Relaxed structures from a DFT study of an O vacancy near the interface of Hf0.5Zr0.5O2/SiO2 on Si(001)

They can include metastable forms and reference structures, such as a clean host or a free molecule. Learned potentials proposed many of the starting structures, and made any amorphous part.

A periodic cell (H8Hf34O259Si244Zr32, charge +2), relaxed in HSE06:
577
Lattice="10.8885 10.8885 0 -10.8885 10.8885 0 1.0861 -0.355 38.0228" pbc="T T T"
O -2.543 8.108 0.213
O 2.868 13.608 0.156
O -2.54 18.998 0.209
Si -1.415 9.275 0.271
Si 4.045 14.732 0.29
Si -1.401 20.154 0.261
Si 2.004 7.049 0.396
Si -6.739 9.357 0.431
Si 4.12 9.381 0.442
Si -9.169 12.585 0.409
Si 1.609 12.612 0.429
Si 2.022 17.936 0.395
Si -3.651 6.961 0.513
Si -3.663 17.869 0.511
Si -1.659 3.575 0.623
Si -3.393 12.717 0.604
Si 7.538 12.686 0.585
Si -1.701 14.475 0.635
Si -6.713 14.848 0.565
Si 0.257 8.164 1.565
Si 2.847 10.943 1.631
Si 0.266 19.045 1.557
Si -7.985 10.925 1.651
Si -2.409 10.915 1.709
Si 8.518 10.906 1.715
Si 5.698 13.674 1.661
Si 3.047 16.343 1.727
Si 0.208 2.796 1.824
Si -2.539 5.38 1.818
Si 2.963 5.488 1.841
Si -5.222 8.173 1.766
Si 5.661 8.204 1.761
Si -5.139 13.673 1.837
Si -2.555 16.289 1.826
Si 0.117 13.654 1.861
Si -1.086 6.806 3.014
Si -9.339 9.54 3.012
Si 1.548 9.545 3.014
Si 4.296 12.27 2.982
Si -1.074 17.696 3.015
Si -6.527 6.791 3.139
Si -3.841 9.577 3.056
Si 7.065 9.581 3.061
Si -6.608 12.273 3.056
Si 1.576 15.048 3.077
Si -1.033 1.302 3.155
Si -3.94 4.11 3.163
Si 1.554 4.156 3.168
Si 4.373 6.827 3.168
Si -1.097 12.188 3.192
Si -3.895 15.045 3.259
Si -2.492 2.713 4.415
Si -7.949 8.193 4.394
Si -2.469 8.176 4.385
Si 2.928 8.211 4.411
Si -5.229 10.908 4.422
Si 5.655 10.925 4.39
Si -7.946 13.633 4.447
Si 2.949 13.63 4.381
Si -2.46 19.063 4.386
Si -5.221 5.466 4.547
Si 0.203 5.515 4.49
Si -10.603 10.85 4.504
Si 0.266 10.846 4.501
Si -2.493 13.601 4.483
Si 0.238 16.383 4.453
Si 5.66 5.496 4.59
Si -1.152 4.095 5.796
Si 4.276 4.097 5.845
Si -3.816 6.842 5.814
Si 1.589 6.86 5.804
Si 7.083 6.863 5.837
Si -6.588 9.542 5.784
Si -1.135 9.507 5.806
Si 4.31 9.561 5.776
Si -9.273 12.259 5.828
Si -3.883 12.262 5.806
Si 1.622 12.268 5.791
Si 7.021 12.261 5.769
Si -1.118 14.993 5.804
Si 4.271 14.972 5.808
Si 1.591 17.742 5.789
Si -1.128 20.398 5.803
Si -2.504 10.891 7.132
Si 8.385 10.897 7.119
Si 5.667 13.623 7.135
Si 2.933 16.367 7.141
Si 0.223 2.739 7.155
Si -2.488 5.457 7.181
Si 2.924 5.487 7.162
Si -5.208 8.194 7.154
Si 0.222 8.172 7.181
Si 5.679 8.212 7.16
Si -7.917 10.907 7.185
Si 2.968 10.919 7.168
Si -5.228 13.624 7.167
Si 0.244 13.624 7.152
Si -2.474 16.348 7.182
Si 0.229 19.057 7.172
Si -1.161 1.37 8.491
Si -3.879 4.09 8.508
Si 1.574 4.125 8.508
Si -6.578 6.815 8.502
Si -1.129 6.816 8.546
Si 4.313 6.825 8.508
Si -9.302 9.533 8.515
Si 1.589 9.543 8.51
Si -3.844 9.554 8.514
Si 7.048 9.566 8.514
Si -6.557 12.274 8.542
Si -1.151 12.261 8.488
Si 4.338 12.279 8.524
Si -3.867 14.983 8.516
Si 1.587 15.014 8.502
Si -1.123 17.709 8.548
Si 2.967 2.794 9.85
Si 0.186 10.879 9.841
Si 11.071 10.876 9.84
Si 2.979 13.683 9.843
Si -5.227 5.453 9.874
Si 0.223 5.453 9.898
Si 5.664 5.457 9.875
Si -7.92 8.186 9.87
Si -2.506 8.186 9.889
Si 2.966 8.194 9.871
Si 8.384 8.19 9.887
Si -5.176 10.919 9.882
Si 5.71 10.926 9.879
Si -2.521 13.605 9.867
Si 8.358 13.606 9.865
Si 0.23 16.34 9.893
Si 1.574 1.388 11.08
Si 1.582 12.279 11.077
Si -1.192 4.096 11.202
Si -3.887 6.826 11.225
Si 1.598 6.832 11.227
Si 7.004 6.83 11.227
Si -6.517 9.541 11.206
Si 4.372 9.546 11.206
Si -1.185 14.986 11.203
Si 1.6 17.717 11.228
Si 4.33 4.116 11.281
Si -1.168 9.548 11.273
Si 9.719 9.549 11.275
Si -3.845 12.256 11.296
Si 7.039 12.258 11.298
Si 4.331 15.002 11.283
Si 0.182 2.663 12.435
Si -7.905 10.983 12.404
Si 2.984 10.985 12.408
Si 0.191 13.553 12.435
Si -2.537 5.476 12.578
Si 2.977 5.527 12.613
Si -5.192 8.188 12.64
Si 0.232 8.183 12.587
Si 5.695 8.191 12.641
Si -2.534 16.365 12.577
Si 2.978 16.412 12.615
Si 0.232 19.07 12.585
Si -2.544 10.859 12.705
Si 8.341 10.859 12.706
Si -5.198 13.627 12.664
Si 5.69 13.628 12.669
Si 1.537 4.053 13.706
Si -9.206 9.615 13.741
Si 1.682 9.616 13.746
Si 1.542 14.941 13.713
Si -1.149 6.828 13.937
Si -6.598 12.212 13.933
Si -1.088 12.223 13.928
Si 4.291 12.212 13.937
Si 9.795 12.223 13.931
Si -1.147 17.718 13.938
Si -3.862 4.137 14.025
Si -3.863 15.025 14.023
Si -6.622 6.93 14.053
Si 4.263 6.933 14.054
Si -3.874 9.49 14.157
Si 7.014 9.49 14.159
Si 2.627 2.528 15.062
Si 0.054 5.189 15.069
Si 2.63 13.415 15.07
Si 0.055 16.079 15.07
Si 0.573 0.194 15.157
Si -2.155 2.983 15.189
Si -7.599 8.783 15.215
Si 3.29 8.787 15.222
Si -5.782 10.411 15.235
Si 5.108 10.412 15.239
Si 0.573 11.083 15.163
Si -2.152 13.871 15.183
Si -5.021 5.775 15.318
Si 5.865 5.776 15.317
Si -2.642 7.857 15.472
Si 8.248 7.857 15.473
O 1.574 1.403 15.604
O 1.574 12.292 15.606
O -1.037 4.093 15.674
O -1.038 14.983 15.671
O -3.819 6.776 15.777
O 7.071 6.774 15.772
H 0.841 5.813 16.154
H 0.84 16.702 16.158
O 3.046 3.351 16.399
O 3.051 14.228 16.411
O -2.719 13.105 16.511
O 8.162 13.111 16.518
O 0.327 10.258 16.561
H -5.503 10.837 16.636
H 5.388 10.838 16.639
O 0.324 21.14 16.551
O 5.136 5.404 16.725
O 2.504 8.665 16.689
O 5.139 16.283 16.724
O 2.499 19.541 16.679
O -1.976 8.12 16.96
O -1.979 19.003 16.964
Si 1.297 9.374 17.532
Si 1.294 20.254 17.519
Si 2.579 3.409 17.943
O -4.423 14.433 17.931
O -0.855 5.945 17.996
Si -3.028 13.619 18.009
Si 7.86 13.62 18.02
Si 2.58 14.291 17.953
O 6.462 14.429 17.955
O -0.854 16.829 17.998
O 1.062 4.014 18.076
Si 5.31 4.652 18.131
O 1.061 14.894 18.077
Si 5.307 15.541 18.136
Si -1.094 7.534 18.198
O 0.345 8.267 18.225
Si -1.095 18.417 18.2
O 0.344 19.152 18.222
O -1.672 3.506 18.5
O -1.674 14.391 18.498
O 3.818 4.223 18.63
Si -0.393 4.523 18.634
O -8.246 12.813 18.552
O 2.647 12.813 18.576
O 3.814 15.115 18.636
Si -0.393 15.406 18.635
O -8.913 10.272 18.674
O 1.972 10.276 18.694
O -3.401 12.396 18.97
O 7.499 12.392 18.98
O -4.968 5.588 19.31
O 5.928 5.577 19.312
Si -8.842 11.663 19.491
Si 2.051 11.665 19.519
O -1.86 7.771 19.641
O -1.855 18.653 19.645
O 0.54 1.258 19.879
O 0.545 12.153 19.904
O -4.24 10.101 19.987
O 6.648 10.1 19.996
O -0.178 4.758 20.213
O -0.178 15.639 20.215
Si -3.364 11.453 20.262
Si 7.525 11.451 20.275
O -1.779 11.141 20.49
O 9.111 11.133 20.5
Si -4.534 5.215 20.823
O -7.969 11.504 20.838
Si -4.531 16.098 20.826
O 2.921 11.505 20.868
Si -0.501 1.028 21.064
O -3.085 4.58 21.114
Si -0.51 11.922 21.076
O -3.082 15.467 21.127
Si -1.694 8.009 21.237
Si -1.694 18.893 21.241
Hf -4.899 8.813 21.301
Hf 5.987 8.81 21.309
O -4.554 6.683 21.53
O 6.332 6.677 21.534
O -5.62 15.06 21.468
O 5.27 15.067 21.471
O -0.531 8.967 21.637
O -3.837 12.131 21.643
O -0.536 19.857 21.645
O 3.253 5.784 21.721
O 7.054 12.126 21.657
O 3.247 16.669 21.715
Zr -1.181 4.481 21.815
Zr -1.172 15.372 21.823
O -0.858 2.414 21.903
O -0.871 13.306 21.917
O -6.737 8.255 21.966
O 4.146 8.259 21.955
O -3.049 8.579 22.038
O 7.84 8.569 22.042
O -1.569 6.604 22.096
O -1.563 17.49 22.103
O 2.823 3.182 22.181
Si 3.881 4.384 22.227
O 1.552 7.714 22.202
O 2.838 14.063 22.199
Si 3.882 15.276 22.232
O 1.56 18.614 22.184
O 0.186 0.302 22.347
Si 3.016 7.207 22.426
O 0.157 11.19 22.364
Si 3.016 18.091 22.424
O -5.473 10.27 22.591
O 5.442 10.257 22.613
Hf -7.784 11.952 22.735
Hf 3.113 11.956 22.771
O 0.379 4.815 23.165
Zr 0.693 9.254 23.157
O 0.381 15.694 23.181
Zr 0.693 20.133 23.157
O -8.295 10.008 23.323
O 2.595 9.998 23.311
Zr -3.322 6.635 23.352
Zr -3.321 17.523 23.354
Hf -4.337 11.763 23.522
Hf 6.575 11.756 23.546
O -6.048 12.818 23.564
O 4.864 12.807 23.597
O 1.593 1.841 23.762
O 1.581 12.733 23.76
Hf -0.458 1.564 23.946
O 3.837 4.59 23.89
O -4.431 5.017 23.883
O 3.839 15.492 23.892
O -4.441 15.904 23.885
O -2.043 4.88 23.967
Hf -0.461 12.46 23.965
O -2.501 12.863 24.047
O 8.405 12.876 24.031
O -2.051 15.764 23.976
O 3.334 7.213 24.098
O -5.022 7.601 24.113
O 5.868 7.608 24.11
O 3.327 18.098 24.095
Hf 1.828 3.854 24.184
Zr -6.445 9.201 24.154
Zr 4.441 9.213 24.164
Hf 1.838 14.737 24.208
O 0.566 7.857 24.72
O 0.569 18.724 24.706
Zr -0.473 6.04 24.756
O -2.179 7.435 24.826
O -0.244 10.666 24.789
O 10.612 10.653 24.774
Zr -0.48 16.921 24.772
O -2.187 18.336 24.828
O -4.596 10.144 24.876
O 6.228 10.176 24.936
Hf 5.024 5.934 25.039
Hf 5.028 16.813 25.049
Zr -3.394 14.506 25.066
Zr 7.507 14.513 25.07
O -7.109 11.194 25.16
O 3.701 11.218 25.156
O 0.087 3.086 25.278
O 0.103 13.97 25.299
O 1.373 5.499 25.475
O 1.367 16.375 25.498
O -4.371 12.567 25.551
O 6.563 12.59 25.553
Zr -6.399 13.117 25.716
Zr 4.524 13.091 25.751
O 2.667 3.039 25.926
O 2.695 13.917 25.941
O -5.323 14.912 26.011
O 5.58 14.917 25.999
Hf 2.133 7.339 26.051
O -7.196 8.769 26.072
O 3.696 8.776 26.081
Hf 2.141 18.208 26.053
O -4.196 6.285 26.399
O 6.678 6.283 26.388
O -2.209 9.716 26.545
O 3.738 6.052 26.567
O 8.617 9.762 26.573
O 3.744 16.926 26.573
O -1.1 5.998 26.652
Zr -3.955 10.609 26.704
O -1.122 16.893 26.657
Hf -2.566 7.548 26.832
Hf 8.284 7.589 26.826
Hf -0.315 10.464 26.834
Hf 10.525 10.452 26.819
Zr 6.827 10.656 26.798
O 1.445 0.791 26.883
O 1.278 9.141 26.941
Zr -7.882 10.479 26.945
O 1.251 20.016 26.907
O -2.908 3.761 26.977
Zr 3.041 10.475 26.985
O 1.478 11.685 26.953
O -2.913 14.636 26.96
O -0.95 1.48 27.118
O -0.953 12.367 27.101
Hf 0.911 2.735 27.155
Hf 0.931 13.622 27.188
O 4.711 11.81 27.407
O -6.351 11.945 27.473
O 6.513 8.83 27.627
O -4.366 8.859 27.615
Zr -4.395 4.938 27.96
Zr -4.404 15.828 27.954
O 1.876 6.902 28.098
O -0.924 7.906 28.116
O 1.883 17.764 28.101
O -0.946 18.81 28.093
O -3.625 12.009 28.175
O 7.266 12.041 28.236
O 2.216 3.824 28.348
O -0.492 3.914 28.271
O -0.508 14.816 28.265
Hf -2 13.409 28.441
Hf 8.864 13.402 28.446
O 2.235 14.643 28.395
Zr 3.347 5.541 28.548
O 4.907 14.588 28.548
O -2.855 6.167 28.619
O -6.011 14.595 28.588
Zr 3.349 16.359 28.569
O -2.884 17.064 28.609
Hf -0.92 5.865 28.824
Hf -0.951 16.762 28.805
O -5.699 6.443 28.912
O 5.188 6.443 28.921
O -8.156 9.698 28.91
O -0.29 10.338 28.933
O 10.615 10.326 28.935
O 2.767 9.7 28.983
Zr 0.808 19.387 29.02
Zr 0.803 8.528 29.065
Zr -5.257 12.764 29.113
Zr 5.593 12.784 29.266
O 0.991 1.843 29.44
Hf -5.153 8.379 29.431
O -3.599 14.349 29.426
Hf 5.78 8.369 29.469
O 0.865 12.756 29.475
O 7.3 14.35 29.49
O -5.651 10.48 29.691
O 5.4 10.486 29.712
O 3.721 12.397 29.963
Hf 2.275 3.106 30.227
O 0.177 6.938 30.205
O 0.156 17.826 30.185
O -1.689 12.735 30.335
O 9.299 12.763 30.327
Hf 2.326 13.841 30.285
O 2.792 5.169 30.429
O 7.397 8.237 30.447
O -7.087 12.518 30.359
O -3.565 8.297 30.46
O 2.868 15.978 30.452
Hf -7.418 10.219 30.629
Hf 3.61 10.377 30.611
Zr 10.881 11.37 30.645
Zr -0.045 11.369 30.686
O -1.308 4.646 30.835
O -1.369 15.532 30.848
O 1.017 20.216 30.94
O -6.529 8.452 30.977
O 4.448 8.506 31.012
O 0.843 9.366 30.987
O -4.925 13.198 31.186
O 5.847 13.386 31.334
Zr -2.976 14.11 31.469
Zr 7.927 14.133 31.482
O 1.945 11.735 31.686
O 1.923 0.746 31.753
O 1.082 3.671 31.772
Si -6.378 13.073 31.812
O 1.039 14.566 31.75
Si -3.199 8.449 32.023
Si 7.734 8.407 32.013
O 3.64 3.47 32.087
Si -0.287 4.502 32.065
O 3.496 14.254 32.142
Si -0.323 15.383 32.06
O -3.779 4.938 32.182
Hf 0.251 7.858 32.23
O -3.907 15.721 32.233
Hf 0.301 18.741 32.213
O -1.737 7.883 32.257
O 9.879 10.947 32.339
O -1.69 18.747 32.262
O 2.424 7.221 32.36
O 7.463 9.938 32.433
O -1.056 11.044 32.43
O 2.414 18.073 32.373
O -3.448 9.983 32.451
Zr 2.574 5.214 32.586
Si 4.822 13.475 32.597
Zr 2.501 16.045 32.563
O 0.366 5.817 32.707
O 7.844 12.585 32.689
O 0.338 16.704 32.696
O -4.385 7.6 32.84
O 6.536 7.567 32.818
O 3.19 9.838 32.793
O -3.097 12.657 32.773
O -7.663 9.782 32.882
Si 8.421 11.122 33.013
O -6.663 11.997 32.958
O 4.248 11.992 32.961
O 4.736 5.961 33.117
Hf -6.804 7.905 33.087
Hf 4.069 7.987 33.065
Si -2.533 11.184 33.07
Si -8.16 11.293 33.128
Si 2.731 11.365 33.081
O 4.765 16.817 33.067
O -1.09 3.599 33.179
Si -4.48 5.947 33.194
Si 6.386 5.945 33.207
O -1.11 14.489 33.191
O 5.428 14.177 33.935
O 0.294 8.709 34.021
O 0.317 19.601 34.005
O 1.913 11.679 34.399
O 1.983 0.817 34.458
O 2.413 5.25 34.527
O 2.435 16.096 34.52
O -3.679 5.862 34.607
O 8.286 10.979 34.638
O -3.677 16.732 34.607
O -2.807 11.051 34.692
Si -0.914 3.46 34.834
Si -0.903 14.344 34.845
O 3.42 7.652 34.924
O 3.442 18.49 34.932
O 0.611 2.894 35.196
O 0.606 13.76 35.201
O -1.621 7.48 35.348
O 8.783 13.419 35.346
O -1.617 18.368 35.331
O -1.244 4.93 35.389
O 3.484 13.414 35.424
O -2.134 13.454 35.374
O -1.231 15.822 35.394
Si -0.119 19.036 35.444
O 3.462 2.707 35.45
Si -0.131 8.16 35.466
Si 1.954 12.834 35.547
Si 5.11 13.669 35.468
Si 2.449 17.344 35.549
Si 1.948 2.01 35.55
Si -2.393 6.079 35.583
Si 2.447 6.501 35.557
O 6.208 12.452 35.613
O -4.821 12.7 35.622
Si -2.383 16.965 35.579
Si 7.82 12.142 35.657
Si -3.19 12.267 35.681
O 0.948 17.882 35.816
O 0.948 7.024 35.861
Si -6.04 13.538 36.286
O -0.089 9.252 36.697
O 5.442 14.68 36.704
O -0.058 20.117 36.686
O 1.974 1.288 37.002
O 2.881 5.906 37.01
O 1.883 12.138 37.005
O -5.391 14.864 36.971
O 2.871 16.792 37.014
O -3.009 6.008 37.079
O -3.003 16.907 37.076
H -5.025 9.585 37.237
H 5.839 9.584 37.241
O 8.184 11.7 37.155
O -2.931 11.825 37.199
H -0.133 3.672 37.311
H -0.165 14.548 37.32
O -6.632 13.106 37.881
O -6.769 7.903 37.987
O 4.138 7.869 38.011
